Relaxed structures from a DFT study of V on Ru's site at the coherent twin boundary on (111) in Ru (Fm-3m)

They can include metastable forms and reference structures, such as a clean host or a free molecule. Learned potentials proposed many of the starting structures, and made any amorphous part.

A guest at one site (Ru191V), relaxed in r2SCAN:
192
Lattice="8.0305 -4.6364 0 0 9.2729 0 0 0 34.8831" pbc="T T T"
Ru 4.016 -2.318 0.044
Ru 6.692 -2.319 0.044
Ru 0.002 0.001 0.04
Ru 2.677 0 0.04
Ru 5.352 0.001 0.04
Ru 1.339 2.318 0.04
Ru 4.015 2.318 0.04
Ru 6.692 2.318 0.044
Ru 0.001 4.636 0.044
Ru 2.677 4.634 0.04
Ru 5.353 4.636 0.044
Ru 1.338 6.955 0.044
Ru 5.354 -3.091 2.237
Ru 8.029 -3.092 2.231
Ru 4.017 -0.773 2.231
Ru 6.695 -0.774 2.238
Ru 2.677 1.545 2.231
Ru 5.355 1.544 2.231
Ru 1.339 3.866 2.231
Ru 4.015 3.866 2.231
Ru 6.689 3.862 2.238
Ru 0 6.182 2.237
Ru 2.677 6.185 2.238
Ru 1.337 8.499 2.231
Ru 6.692 -3.863 4.397
Ru 2.677 -1.545 4.403
Ru 5.353 -1.546 4.397
Ru 1.343 0.776 4.398
Ru 4.01 0.776 4.398
Ru 6.692 0.773 4.397
Ru 0.001 3.091 4.403
Ru 2.677 3.085 4.398
Ru 5.353 3.091 4.403
Ru 1.338 5.409 4.397
Ru 4.016 5.409 4.397
Ru 0 7.727 4.397
Ru 6.691 -2.317 6.63
Ru 0.009 0.005 6.626
Ru 2.677 0.001 6.624
Ru 5.345 0.005 6.626
Ru 8.029 0 6.63
Ru 1.339 2.318 6.624
Ru 4.014 2.318 6.624
Ru 6.693 2.32 6.63
Ru 2.677 4.626 6.626
Ru 5.356 4.636 6.63
Ru 1.34 6.953 6.63
Ru 4.014 6.953 6.63
Ru 5.354 -3.091 8.762
Ru 1.338 -0.759 8.762
Ru 4.015 -0.759 8.762
Ru 6.691 -0.772 8.762
Ru 0.012 1.539 8.762
V 2.677 1.545 8.762
Ru 5.342 1.539 8.762
Ru 1.35 3.857 8.762
Ru 4.003 3.857 8.762
Ru 6.693 3.864 8.762
Ru 0 6.182 8.762
Ru 2.677 6.181 8.762
Ru 6.691 -2.317 10.893
Ru 0.009 0.005 10.897
Ru 2.677 0.001 10.9
Ru 5.345 0.005 10.897
Ru 8.029 0 10.893
Ru 1.339 2.318 10.9
Ru 4.014 2.318 10.9
Ru 6.693 2.32 10.893
Ru 2.677 4.626 10.897
Ru 5.356 4.636 10.893
Ru 1.34 6.953 10.893
Ru 4.014 6.953 10.893
Ru 6.692 -3.863 13.126
Ru 2.677 -1.545 13.12
Ru 5.353 -1.546 13.126
Ru 1.343 0.776 13.125
Ru 4.01 0.776 13.125
Ru 6.692 0.773 13.126
Ru 0.001 3.091 13.12
Ru 2.677 3.085 13.125
Ru 5.353 3.091 13.12
Ru 1.338 5.409 13.126
Ru 4.016 5.409 13.126
Ru 0 7.727 13.126
Ru 5.354 -3.091 15.286
Ru 8.029 -3.092 15.292
Ru 4.017 -0.773 15.292
Ru 6.695 -0.774 15.285
Ru 2.677 1.545 15.292
Ru 5.355 1.544 15.292
Ru 1.339 3.866 15.292
Ru 4.015 3.866 15.292
Ru 6.689 3.862 15.285
Ru 0 6.182 15.286
Ru 2.677 6.185 15.285
Ru 1.337 8.499 15.292
Ru 4.016 -2.318 17.479
Ru 6.692 -2.319 17.479
Ru 0.002 0.001 17.483
Ru 2.677 0 17.483
Ru 5.352 0.001 17.483
Ru 1.339 2.318 17.483
Ru 4.015 2.318 17.483
Ru 6.692 2.318 17.479
Ru 0.001 4.636 17.479
Ru 2.677 4.634 17.483
Ru 5.353 4.636 17.479
Ru 1.338 6.955 17.479
Ru 6.692 -3.864 19.673
Ru 2.677 -1.546 19.673
Ru 5.354 -1.546 19.673
Ru 1.337 0.772 19.671
Ru 4.016 0.772 19.671
Ru 6.693 0.773 19.673
Ru -0.001 3.091 19.673
Ru 2.677 3.092 19.671
Ru 5.354 3.091 19.673
Ru 1.338 5.41 19.673
Ru 4.015 5.41 19.673
Ru 0 7.727 19.673
Ru 5.354 -3.091 21.839
Ru 1.339 -0.773 21.838
Ru 4.015 -0.773 21.838
Ru 6.692 -0.772 21.838
Ru 0 1.546 21.838
Ru 2.677 1.545 21.842
Ru 5.353 1.546 21.838
Ru 1.338 3.863 21.838
Ru 4.015 3.863 21.838
Ru 6.693 3.864 21.838
Ru 0 6.182 21.839
Ru 2.677 6.181 21.838
Ru 4.015 -2.318 24.065
Ru 6.692 -2.318 24.065
Ru 0 0 24.066
Ru 2.677 0 24.065
Ru 5.354 0 24.066
Ru 1.338 2.318 24.065
Ru 4.016 2.318 24.065
Ru 6.692 2.318 24.065
Ru 0 4.636 24.065
Ru 2.677 4.636 24.066
Ru 5.354 4.636 24.065
Ru 1.338 6.955 24.065
Ru 6.692 -3.864 26.203
Ru 2.677 -1.545 26.203
Ru 5.354 -1.545 26.203
Ru 1.339 0.773 26.203
Ru 4.015 0.773 26.203
Ru 6.692 0.773 26.203
Ru 0 3.091 26.203
Ru 2.677 3.091 26.203
Ru 5.354 3.091 26.203
Ru 1.338 5.409 26.203
Ru 4.015 5.409 26.203
Ru 0 7.727 26.203
Ru 4.015 -2.318 28.341
Ru 6.692 -2.318 28.341
Ru 0 0 28.341
Ru 2.677 0 28.342
Ru 5.354 0 28.341
Ru 1.338 2.318 28.342
Ru 4.016 2.318 28.342
Ru 6.692 2.318 28.341
Ru 0 4.636 28.341
Ru 2.677 4.636 28.341
Ru 5.354 4.636 28.341
Ru 1.338 6.955 28.341
Ru 5.354 -3.091 30.568
Ru 1.339 -0.773 30.568
Ru 4.015 -0.773 30.568
Ru 6.692 -0.772 30.568
Ru 0 1.546 30.568
Ru 2.677 1.545 30.565
Ru 5.353 1.546 30.568
Ru 1.338 3.863 30.568
Ru 4.015 3.863 30.568
Ru 6.693 3.864 30.568
Ru 0 6.182 30.568
Ru 2.677 6.181 30.568
Ru 6.692 -3.864 32.734
Ru 2.677 -1.546 32.734
Ru 5.354 -1.546 32.734
Ru 1.337 0.772 32.735
Ru 4.016 0.772 32.735
Ru 6.693 0.773 32.734
Ru -0.001 3.091 32.734
Ru 2.677 3.092 32.735
Ru 5.354 3.091 32.734
Ru 1.338 5.41 32.734
Ru 4.015 5.41 32.734
Ru 0 7.727 32.734

A guest at one site (Ru191V), relaxed in r2SCAN:
192
Lattice="8.0305 -4.6364 0 0 9.2729 0 0 0 34.8831" pbc="T T T"
Ru 4.018 -2.32 0.046
Ru 6.693 -2.317 0.041
Ru 0 0 0.04
Ru 2.677 -0.001 0.041
Ru 5.354 0 0.045
Ru 1.337 2.319 0.041
Ru 4.013 2.317 0.046
Ru 6.691 2.319 0.041
Ru 0 4.639 0.046
Ru 2.677 4.636 0.045
Ru 5.353 4.635 0.041
Ru 1.34 6.955 0.041
Ru 5.353 -3.091 2.234
Ru 1.336 -0.771 2.23
Ru 4.016 -0.773 2.233
Ru 6.692 -0.772 2.233
Ru 0 1.542 2.23
Ru 2.677 1.546 2.234
Ru 5.353 1.545 2.233
Ru 1.338 3.865 2.233
Ru 4.014 3.863 2.233
Ru 6.695 3.865 2.23
Ru 0 6.181 2.234
Ru 2.678 6.181 2.233
Ru 6.696 -3.866 4.409
Ru 2.668 -1.54 4.402
Ru 5.353 -1.549 4.398
Ru 1.334 0.77 4.409
Ru 4.013 0.775 4.398
Ru 6.695 0.774 4.398
Ru 0 3.08 4.402
Ru 2.677 3.088 4.398
Ru 5.363 3.096 4.402
Ru 1.335 5.411 4.398
Ru 4.018 5.411 4.398
Ru 0 7.732 4.409
Ru 4.015 -2.318 6.627
Ru 6.692 -2.319 6.622
V 0 0 6.638
Ru 2.677 0.001 6.622
Ru 5.354 0 6.623
Ru 1.339 2.318 6.622
Ru 4.016 2.318 6.627
Ru 6.693 2.318 6.622
Ru 0 4.636 6.627
Ru 2.677 4.636 6.623
Ru 5.354 4.637 6.622
Ru 1.338 6.954 6.622
Ru 1.331 -0.768 8.75
Ru 0 1.537 8.75
Ru 6.7 3.868 8.75
Ru 5.359 -3.094 8.756
Ru 4.014 -0.773 8.762
Ru 6.693 -0.773 8.762
Ru 2.672 1.543 8.756
Ru 5.354 1.547 8.762
Ru 1.338 3.863 8.762
Ru 4.016 3.863 8.762
Ru 0 6.188 8.756
Ru 2.677 6.183 8.762
Ru 4.015 -2.318 10.891
Ru 6.694 -2.313 10.908
Ru 0 0 10.88
Ru 2.681 -0.005 10.908
Ru 5.354 0 10.896
Ru 1.336 2.324 10.908
Ru 4.016 2.319 10.891
Ru 6.686 2.317 10.908
Ru 0 4.636 10.891
Ru 2.677 4.636 10.896
Ru 5.35 4.632 10.908
Ru 1.344 6.954 10.908
Ru 6.692 -3.864 13.126
Ru 2.676 -1.545 13.121
Ru 5.357 -1.547 13.122
Ru 1.338 0.773 13.126
Ru 4.012 0.771 13.122
Ru 6.692 0.776 13.122
Ru 0 3.089 13.121
Ru 2.674 3.089 13.122
Ru 5.355 3.092 13.121
Ru 1.338 5.413 13.122
Ru 4.018 5.407 13.122
Ru 0 7.728 13.126
Ru 5.353 -3.091 15.288
Ru 1.339 -0.773 15.29
Ru 4.016 -0.772 15.292
Ru 6.692 -0.773 15.292
Ru 0 1.546 15.29
Ru 2.677 1.546 15.288
Ru 5.354 1.545 15.292
Ru 1.339 3.864 15.292
Ru 4.015 3.864 15.292
Ru 6.692 3.863 15.29
Ru 0 6.181 15.288
Ru 2.677 6.182 15.292
Ru 4.015 -2.318 17.482
Ru 6.692 -2.318 17.481
Ru 0 0 17.481
Ru 2.677 0 17.481
Ru 5.354 0 17.48
Ru 1.339 2.318 17.481
Ru 4.015 2.318 17.482
Ru 6.692 2.318 17.481
Ru 0 4.637 17.482
Ru 2.677 4.636 17.48
Ru 5.354 4.637 17.481
Ru 1.338 6.955 17.481
Ru 6.692 -3.864 19.672
Ru 2.677 -1.545 19.673
Ru 5.354 -1.546 19.673
Ru 1.338 0.773 19.672
Ru 4.015 0.773 19.673
Ru 6.692 0.773 19.673
Ru 0 3.091 19.673
Ru 2.677 3.091 19.673
Ru 5.354 3.091 19.673
Ru 1.338 5.409 19.673
Ru 4.015 5.409 19.673
Ru 0 7.727 19.672
Ru 5.354 -3.091 21.839
Ru 1.339 -0.773 21.839
Ru 4.015 -0.773 21.839
Ru 6.692 -0.773 21.839
Ru 0 1.546 21.839
Ru 2.677 1.545 21.839
Ru 5.354 1.546 21.839
Ru 1.338 3.864 21.839
Ru 4.015 3.864 21.839
Ru 6.692 3.864 21.839
Ru 0 6.182 21.839
Ru 2.677 6.182 21.839
Ru 4.015 -2.318 24.066
Ru 6.692 -2.318 24.066
Ru 0 0 24.065
Ru 2.677 0 24.066
Ru 5.354 0 24.066
Ru 1.338 2.318 24.066
Ru 4.015 2.318 24.066
Ru 6.692 2.318 24.066
Ru 0 4.637 24.066
Ru 2.677 4.636 24.066
Ru 5.354 4.637 24.066
Ru 1.338 6.955 24.066
Ru 6.692 -3.864 26.203
Ru 2.677 -1.545 26.203
Ru 5.354 -1.545 26.203
Ru 1.338 0.773 26.203
Ru 4.015 0.773 26.203
Ru 6.692 0.773 26.203
Ru 0 3.091 26.203
Ru 2.677 3.091 26.203
Ru 5.354 3.091 26.203
Ru 1.339 5.409 26.203
Ru 4.015 5.409 26.203
Ru 0 7.727 26.203
Ru 4.015 -2.318 28.341
Ru 6.692 -2.318 28.341
Ru 0 0 28.34
Ru 2.677 0 28.341
Ru 5.354 0 28.341
Ru 1.339 2.318 28.341
Ru 4.015 2.318 28.341
Ru 6.692 2.318 28.341
Ru 0 4.636 28.341
Ru 2.677 4.636 28.341
Ru 5.354 4.637 28.341
Ru 1.338 6.955 28.341
Ru 5.353 -3.09 30.568
Ru 1.339 -0.773 30.568
Ru 4.016 -0.773 30.568
Ru 6.692 -0.773 30.568
Ru 0 1.546 30.568
Ru 2.678 1.546 30.568
Ru 5.354 1.545 30.568
Ru 1.339 3.864 30.568
Ru 4.015 3.864 30.568
Ru 6.692 3.864 30.568
Ru 0 6.181 30.568
Ru 2.677 6.182 30.568
Ru 6.692 -3.863 32.733
Ru 2.676 -1.545 32.732
Ru 5.354 -1.545 32.735
Ru 1.339 0.773 32.733
Ru 4.015 0.773 32.735
Ru 6.692 0.773 32.735
Ru 0 3.09 32.732
Ru 2.677 3.091 32.735
Ru 5.355 3.091 32.732
Ru 1.339 5.409 32.735
Ru 4.015 5.409 32.735
Ru 0 7.727 32.733

A guest at one site (Ru191V), relaxed in r2SCAN:
192
Lattice="8.0305 -4.6364 0 0 9.2729 0 0 0 34.8831" pbc="T T T"
Ru 6.69 -2.317 0.042
Ru 0.003 0.002 0.039
Ru 2.674 0.002 0.039
Ru 5.355 0.001 0.039
Ru 8.029 0.001 0.039
Ru 1.338 2.314 0.039
Ru 4.017 2.319 0.042
Ru 6.692 2.317 0.039
Ru 2.678 4.637 0.039
Ru 5.352 4.637 0.039
Ru 1.338 6.953 0.042
Ru 4.015 6.953 0.039
Ru 5.354 -3.089 2.232
Ru 1.338 -0.768 2.232
Ru 4.006 -0.768 2.24
Ru 6.69 -0.774 2.232
Ru 0.004 1.543 2.232
Ru 2.673 1.543 2.232
Ru 5.354 1.547 2.232
Ru 1.338 3.853 2.24
Ru 4.017 3.863 2.232
Ru 6.701 3.869 2.24
Ru 0.002 6.181 2.232
Ru 2.675 6.181 2.232
Ru 6.701 -3.866 4.398
Ru 2.674 -1.537 4.398
Ru 5.356 -1.547 4.398
V 1.338 0.773 4.387
Ru 4.007 0.771 4.398
Ru 6.692 0.773 4.397
Ru 0.006 3.085 4.398
Ru 2.671 3.085 4.398
Ru 5.352 3.09 4.398
Ru 1.338 5.412 4.398
Ru 4.015 5.409 4.397
Ru 0.002 7.736 4.398
Ru 4.016 -2.313 6.624
Ru 6.699 -2.322 6.622
Ru 0 0 6.622
Ru 2.677 0 6.622
Ru 5.349 -0.003 6.624
Ru 1.338 2.318 6.622
Ru 4.008 2.314 6.622
Ru 6.692 2.324 6.624
Ru 0.005 4.634 6.624
Ru 2.672 4.634 6.624
Ru 5.358 4.633 6.624
Ru 1.338 6.963 6.622
Ru 5.353 -3.09 8.761
Ru 1.338 -0.772 8.765
Ru 4.013 -0.771 8.761
Ru 6.692 -0.773 8.761
Ru 0.001 1.545 8.765
Ru 2.676 1.545 8.765
Ru 5.354 1.546 8.761
Ru 1.338 3.861 8.761
Ru 4.016 3.864 8.761
Ru 6.695 3.865 8.761
Ru 0 6.181 8.761
Ru 2.677 6.181 8.761
Ru 4.015 -2.318 10.896
Ru 6.692 -2.318 10.897
Ru 0 0 10.902
Ru 2.677 0 10.902
Ru 5.354 0 10.896
Ru 1.338 2.318 10.902
Ru 4.015 2.318 10.897
Ru 6.692 2.318 10.896
Ru 0 4.636 10.896
Ru 2.677 4.636 10.896
Ru 5.354 4.637 10.896
Ru 1.338 6.955 10.897
Ru 6.692 -3.864 13.126
Ru 2.677 -1.546 13.126
Ru 5.353 -1.545 13.125
Ru 1.338 0.773 13.126
Ru 4.016 0.773 13.126
Ru 6.692 0.773 13.125
Ru 0 3.091 13.126
Ru 2.677 3.091 13.126
Ru 5.354 3.091 13.125
Ru 1.338 5.409 13.125
Ru 4.015 5.409 13.125
Ru 0 7.727 13.126
Ru 5.354 -3.091 15.291
Ru 1.338 -0.773 15.291
Ru 4.015 -0.773 15.29
Ru 6.692 -0.773 15.291
Ru -0.001 1.546 15.291
Ru 2.677 1.546 15.291
Ru 5.354 1.545 15.291
Ru 1.338 3.864 15.29
Ru 4.015 3.864 15.291
Ru 6.692 3.864 15.29
Ru 0 6.182 15.291
Ru 2.677 6.182 15.291
Ru 4.015 -2.318 17.482
Ru 6.692 -2.318 17.482
Ru 0 0 17.482
Ru 2.676 0 17.482
Ru 5.354 0 17.482
Ru 1.338 2.318 17.482
Ru 4.016 2.318 17.482
Ru 6.692 2.318 17.482
Ru 0 4.636 17.482
Ru 2.677 4.636 17.482
Ru 5.354 4.637 17.482
Ru 1.338 6.954 17.482
Ru 6.692 -3.864 19.673
Ru 2.677 -1.546 19.673
Ru 5.354 -1.545 19.674
Ru 1.338 0.773 19.674
Ru 4.015 0.773 19.673
Ru 6.692 0.773 19.673
Ru 0 3.091 19.673
Ru 2.677 3.091 19.673
Ru 5.354 3.091 19.674
Ru 1.338 5.409 19.674
Ru 4.015 5.409 19.673
Ru 0 7.727 19.673
Ru 5.354 -3.091 21.84
Ru 1.338 -0.772 21.84
Ru 4.015 -0.773 21.839
Ru 6.692 -0.773 21.84
Ru 0 1.545 21.84
Ru 2.677 1.545 21.84
Ru 5.353 1.546 21.84
Ru 1.338 3.864 21.839
Ru 4.015 3.863 21.84
Ru 6.692 3.864 21.839
Ru 0 6.182 21.84
Ru 2.677 6.182 21.84
Ru 4.015 -2.318 24.066
Ru 6.692 -2.318 24.066
Ru 0 0 24.066
Ru 2.677 0 24.066
Ru 5.354 0 24.066
Ru 1.338 2.318 24.066
Ru 4.016 2.318 24.066
Ru 6.692 2.318 24.066
Ru 0 4.636 24.066
Ru 2.677 4.636 24.066
Ru 5.354 4.637 24.066
Ru 1.338 6.954 24.066
Ru 6.692 -3.864 26.204
Ru 2.677 -1.545 26.204
Ru 5.354 -1.545 26.203
Ru 1.338 0.773 26.203
Ru 4.015 0.773 26.204
Ru 6.692 0.773 26.203
Ru 0 3.091 26.204
Ru 2.677 3.091 26.204
Ru 5.354 3.091 26.203
Ru 1.338 5.409 26.203
Ru 4.015 5.409 26.203
Ru 0 7.727 26.204
Ru 4.015 -2.318 28.341
Ru 6.691 -2.318 28.341
Ru 2.678 -0.001 28.342
Ru 5.354 0 28.341
Ru 1.338 2.32 28.342
Ru 4.016 2.319 28.341
Ru 6.692 2.318 28.341
Ru 0 4.637 28.341
Ru 2.677 4.637 28.341
Ru 5.354 4.636 28.341
Ru 8.029 4.636 28.342
Ru 1.338 6.954 28.341
Ru 5.354 -3.092 30.568
Ru 1.338 -0.773 30.565
Ru 4.014 -0.772 30.565
Ru 6.693 -0.772 30.568
Ru 0 1.545 30.565
Ru 2.677 1.545 30.565
Ru 5.354 1.545 30.568
Ru 1.338 3.863 30.565
Ru 4.015 3.864 30.568
Ru 6.693 3.864 30.565
Ru -0.001 6.182 30.568
Ru 2.677 6.182 30.568
Ru 2.679 -1.545 32.732
Ru 5.356 -1.547 32.738
Ru 1.338 0.773 32.731
Ru 4.016 0.771 32.732
Ru 6.692 0.773 32.737
Ru 0.001 3.092 32.732
Ru 2.676 3.092 32.732
Ru 5.351 3.09 32.738
Ru 8.029 3.091 32.732
Ru 1.338 5.412 32.738
Ru 4.015 5.409 32.737
Ru 6.691 5.407 32.732

A guest at one site (Ru191V), relaxed in r2SCAN:
192
Lattice="8.0305 -4.6364 0 0 9.2729 0 0 0 34.8831" pbc="T T T"
Ru 6.693 -2.317 0.041
Ru 0.008 0.005 0.045
Ru 2.677 0.005 0.047
Ru 5.345 0.005 0.045
Ru 8.029 -0.001 0.041
Ru 1.343 2.315 0.047
Ru 4.011 2.315 0.047
Ru 6.692 2.32 0.041
Ru 2.677 4.627 0.045
Ru 5.355 4.635 0.041
Ru 1.34 6.954 0.041
Ru 4.014 6.954 0.041
Ru 5.354 -3.091 2.231
Ru 1.342 -0.77 2.232
Ru 4.011 -0.77 2.232
Ru 6.691 -0.772 2.232
Ru 0.004 1.547 2.232
V 2.677 1.545 2.241
Ru 5.349 1.547 2.232
Ru 1.339 3.859 2.232
Ru 4.015 3.859 2.232
Ru 6.693 3.864 2.232
Ru 0 6.182 2.231
Ru 2.677 6.18 2.232
Ru 2.677 -1.535 4.392
Ru 5.355 -1.545 4.398
Ru 1.346 0.777 4.391
Ru 4.008 0.777 4.391
Ru 6.693 0.771 4.398
Ru 0.009 3.086 4.392
Ru 2.677 3.083 4.391
Ru 5.345 3.086 4.392
Ru 8.029 3.091 4.398
Ru 1.339 5.411 4.398
Ru 4.014 5.411 4.398
Ru 6.691 5.408 4.398
Ru 4.017 -2.319 6.626
Ru 6.691 -2.319 6.626
Ru 2.677 0.002 6.625
Ru 5.356 -0.001 6.623
Ru 1.34 2.317 6.625
Ru 4.014 2.317 6.625
Ru 6.693 2.317 6.626
Ru 0 4.638 6.626
Ru 2.677 4.639 6.623
Ru 5.353 4.638 6.626
Ru 8.028 4.635 6.623
Ru 1.337 6.954 6.626
Ru 5.354 -3.091 8.759
Ru 1.339 -0.772 8.761
Ru 4.014 -0.772 8.761
Ru 6.691 -0.772 8.758
Ru 0.001 1.546 8.761
Ru 2.677 1.545 8.762
Ru 5.353 1.546 8.761
Ru 1.338 3.863 8.761
Ru 4.015 3.863 8.761
Ru 6.694 3.865 8.758
Ru 0 6.182 8.759
Ru 2.677 6.18 8.758
Ru 4.016 -2.318 10.899
Ru 6.692 -2.319 10.899
Ru 0 0 10.899
Ru 2.677 -0.001 10.899
Ru 5.354 0 10.899
Ru 1.338 2.319 10.899
Ru 4.016 2.319 10.899
Ru 6.692 2.318 10.899
Ru 0.001 4.637 10.899
Ru 2.677 4.637 10.899
Ru 5.353 4.637 10.899
Ru 1.338 6.955 10.899
Ru 6.692 -3.864 13.125
Ru 2.677 -1.545 13.125
Ru 5.354 -1.545 13.125
Ru 1.338 0.773 13.125
Ru 4.015 0.773 13.125
Ru 6.692 0.773 13.125
Ru 0 3.091 13.125
Ru 2.677 3.091 13.125
Ru 5.354 3.091 13.125
Ru 1.338 5.409 13.125
Ru 4.015 5.409 13.125
Ru 0 7.727 13.125
Ru 5.354 -3.091 15.29
Ru 1.338 -0.773 15.291
Ru 4.015 -0.773 15.291
Ru 6.692 -0.773 15.291
Ru 0 1.545 15.291
Ru 2.677 1.545 15.29
Ru 5.354 1.545 15.291
Ru 1.338 3.864 15.291
Ru 4.015 3.864 15.291
Ru 6.692 3.864 15.291
Ru 0 6.182 15.29
Ru 2.677 6.182 15.291
Ru 4.015 -2.318 17.482
Ru 6.692 -2.318 17.482
Ru 0 0 17.482
Ru 2.677 0 17.482
Ru 5.354 0 17.482
Ru 1.338 2.318 17.482
Ru 4.015 2.318 17.482
Ru 6.692 2.318 17.482
Ru 0 4.636 17.482
Ru 2.677 4.636 17.482
Ru 5.354 4.636 17.482
Ru 1.339 6.955 17.482
Ru 6.692 -3.864 19.673
Ru 2.677 -1.546 19.673
Ru 5.354 -1.545 19.673
Ru 1.339 0.773 19.673
Ru 4.015 0.773 19.673
Ru 6.692 0.773 19.673
Ru 0 3.091 19.673
Ru 2.677 3.091 19.673
Ru 5.354 3.091 19.673
Ru 1.339 5.409 19.673
Ru 4.015 5.409 19.673
Ru 0 7.727 19.673
Ru 5.354 -3.091 21.839
Ru 1.338 -0.773 21.84
Ru 4.015 -0.773 21.84
Ru 6.692 -0.773 21.839
Ru 0 1.545 21.84
Ru 2.677 1.545 21.839
Ru 5.353 1.545 21.84
Ru 1.339 3.864 21.84
Ru 4.015 3.864 21.84
Ru 6.692 3.864 21.839
Ru 0 6.182 21.839
Ru 2.677 6.182 21.839
Ru 4.015 -2.318 24.066
Ru 6.692 -2.318 24.066
Ru 0 0 24.065
Ru 2.677 -0.001 24.066
Ru 5.354 0 24.065
Ru 1.338 2.319 24.066
Ru 4.016 2.319 24.066
Ru 6.692 2.318 24.066
Ru 0 4.636 24.066
Ru 2.677 4.636 24.065
Ru 5.354 4.636 24.066
Ru 1.339 6.955 24.066
Ru 6.692 -3.864 26.204
Ru 2.677 -1.546 26.203
Ru 5.354 -1.546 26.204
Ru 1.338 0.773 26.204
Ru 4.016 0.773 26.204
Ru 6.692 0.773 26.204
Ru -0.001 3.091 26.203
Ru 2.677 3.091 26.204
Ru 5.354 3.091 26.203
Ru 1.338 5.409 26.204
Ru 4.015 5.409 26.204
Ru 0 7.727 26.204
Ru 4.016 -2.318 28.342
Ru 6.692 -2.319 28.342
Ru 0.001 0.001 28.34
Ru 2.677 0 28.34
Ru 5.352 0.001 28.34
Ru 1.338 2.318 28.34
Ru 4.015 2.318 28.34
Ru 6.692 2.318 28.342
Ru 0 4.637 28.342
Ru 2.677 4.635 28.34
Ru 5.353 4.637 28.342
Ru 1.338 6.955 28.342
Ru 5.354 -3.091 30.57
Ru 1.337 -0.772 30.566
Ru 4.017 -0.772 30.566
Ru 6.694 -0.774 30.572
Ru 0 1.544 30.566
Ru 2.677 1.545 30.564
Ru 5.354 1.544 30.566
Ru 1.34 3.865 30.566
Ru 4.014 3.865 30.566
Ru 6.69 3.862 30.572
Ru 0 6.182 30.57
Ru 2.677 6.185 30.572
Ru 6.691 -3.863 32.733
Ru 2.677 -1.546 32.735
Ru 5.354 -1.547 32.733
Ru 1.342 0.775 32.731
Ru 4.012 0.775 32.731
Ru 6.693 0.773 32.733
Ru 0 3.091 32.735
Ru 2.677 3.087 32.731
Ru 5.354 3.091 32.735
Ru 1.337 5.41 32.733
Ru 4.016 5.41 32.733
Ru 0 7.726 32.733
